Relaxed structures: Mg3BiPAs2

In Mg3BiPAs2, every Mg atom was replaced by Cu, Zn or Cd. Each began in the structure of Mg3BiPAs2, and the atoms and the lattice relaxed within its symmetry.

Mg3BiPAs2 (P-6m2), unstable to distortion according to a learned potential, relaxed in LDA (GPAW):
{"group": "P-6m2", "cell": {"a": 4.604, "c": 10.79}, "sites": [["As", "2i", "2/3", "1/3", 0.2739], ["Bi", "1e", "2/3", "1/3", 0], ["Mg", "1f", "2/3", "1/3", 0.5], ["Mg", "2g", 0, 0, 0.243], ["P", "1a", 0, 0, 0]]}

Mg3BiPAs2 (P-6m2), unstable to distortion according to a learned potential, relaxed in PBE (VASP):
{"group": "P-6m2", "cell": {"a": 4.707, "c": 11.0}, "sites": [["As", "2i", "2/3", "1/3", 0.2752], ["Bi", "1e", "2/3", "1/3", 0], ["Mg", "1f", "2/3", "1/3", 0.5], ["Mg", "2g", 0, 0, 0.2416], ["P", "1a", 0, 0, 0]]}

Cu3BiPAs2 (P-6m2), unstable to distortion according to a learned potential, relaxed in LDA (GPAW):
{"group": "P-6m2", "cell": {"a": 4.332, "c": 10.051}, "sites": [["As", "2i", "2/3", "1/3", 0.2795], ["Bi", "1e", "2/3", "1/3", 0], ["Cu", "1f", "2/3", "1/3", 0.5], ["Cu", "2g", 0, 0, 0.2469], ["P", "1a", 0, 0, 0]]}

Zn3BiPAs2 (P-6m2), unstable to distortion according to a learned potential, relaxed in LDA (GPAW):
{"group": "P-6m2", "cell": {"a": 4.441, "c": 10.366}, "sites": [["As", "2i", "2/3", "1/3", 0.2796], ["Bi", "1e", "2/3", "1/3", 0], ["P", "1a", 0, 0, 0], ["Zn", "1f", "2/3", "1/3", 0.5], ["Zn", "2g", 0, 0, 0.2443]]}

Cd3BiPAs2 (P-6m2), unstable to distortion according to a learned potential, relaxed in LDA (GPAW):
{"group": "P-6m2", "cell": {"a": 4.599, "c": 10.928}, "sites": [["As", "2i", "2/3", "1/3", 0.2737], ["Bi", "1e", "2/3", "1/3", 0], ["Cd", "1f", "2/3", "1/3", 0.5], ["Cd", "2g", 0, 0, 0.248], ["P", "1a", 0, 0, 0]]}

Cd3BiPAs2 (P-6m2), unstable to distortion according to a learned potential, relaxed in PBE (VASP):
{"group": "P-6m2", "cell": {"a": 4.733, "c": 11.313}, "sites": [["As", "2i", "2/3", "1/3", 0.2744], ["Bi", "1e", "2/3", "1/3", 0], ["Cd", "1f", "2/3", "1/3", 0.5], ["Cd", "2g", 0, 0, 0.2471], ["P", "1a", 0, 0, 0]]}

Cd3BiPAs2 (P-6m2), held on the lattice of Mg3BiPAs2, relaxed in r2SCAN (VASP):
{"group": "P-6m2", "cell": {"a": 4.687, "c": 10.883}, "sites": [["As", "2i", "2/3", "1/3", 0.2727], ["Bi", "1e", "2/3", "1/3", 0], ["Cd", "1f", "2/3", "1/3", 0.5], ["Cd", "2g", 0, 0, 0.2512], ["P", "1a", 0, 0, 0]]}

Cd3BiPAs2 (P-6m2), held on the lattice of Mg3BiPAs2, relaxed in LDA (GPAW):
{"group": "P-6m2", "cell": {"a": 4.626, "c": 10.747}, "sites": [["As", "2i", "2/3", "1/3", 0.2723], ["Bi", "1e", "2/3", "1/3", 0], ["Cd", "1f", "2/3", "1/3", 0.5], ["Cd", "2g", 0, 0, 0.2505], ["P", "1a", 0, 0, 0]]}
